Crystal record: YScZn3P4 (P-43m)

This crystal was derived from Sc2Hg3P4 (P-43m; itself a randomly generated crystal) by replacing 50% of the Sc by Y in an ordered pattern, then replacing Hg by Zn.

How was it computed?
Structure relaxed by r2SCAN in the program VASP. Also run on that structure: the hybrid HSE06 (Quantum ESPRESSO). Relaxed separately: PBEsol (VASP).

Computing times, on virtual CPUs of a shared Intel Xeon server
Method | k-points | One run
r2SCAN (VASP) | 4×4×4 | not given
r2SCAN (GPAW) | 4×4×4 | 14 min on 4 CPUs
PBEsol (VASP) | 4×4×4 | not given
GLLB-SC (GPAW) | 4×4×4 | 1.9 min on 2 CPUs
HSE06 (Quantum ESPRESSO) | 2×2×2 | not given
One run is the wall time to compute the 9-atom cell from scratch, at fixed geometry with those k-points, plus any analysis of its bands, orbitals and charges, which differs between methods.

The formation energy's elemental references include orthorhombic P.

Where are the atoms?
data_YScZn3P4
_symmetry_space_group_name_H-M 'P-43m'
_symmetry_Int_Tables_number 215
_cell_length_a 5.907
_cell_length_b 5.907
_cell_length_c 5.907
_cell_angle_alpha 90
_cell_angle_beta 90
_cell_angle_gamma 90
loop_
_atom_site_label
_atom_site_fract_x
_atom_site_fract_y
_atom_site_fract_z
P1 0.2383 0.2383 0.2383
Y1 0.5 0.5 0.5
Sc1 0 0 0
Zn1 0 0 0.5

Y has 4 P at 2.68 Å.

What is known of its stability?
At 0 K, PBEsol finds no imaginary vibration at the zone centre.

What does the calculation predict?
Property | r2SCAN | HSE06 | PBEsol
Band gap (eV) | 1.44 | 1.80 | 1.12
Formation energy (eV/atom) | −0.751 | n/a | −0.591
Volume per atom (Å³) | 22.90 | n/a | 22.38
Mean static permittivity | n/a | n/a | 14.3
Bulk modulus (GPa) | n/a | n/a | 71
Harmonic-mean electron mass (m_e) | 0.416 | n/a | 0.408

In r2SCAN the gap is indirect; the valence edge is mainly P p; the conduction edge is mainly Sc d and Y d. GLLB-SC in the program GPAW disagrees on the band gap, giving 2.30 eV.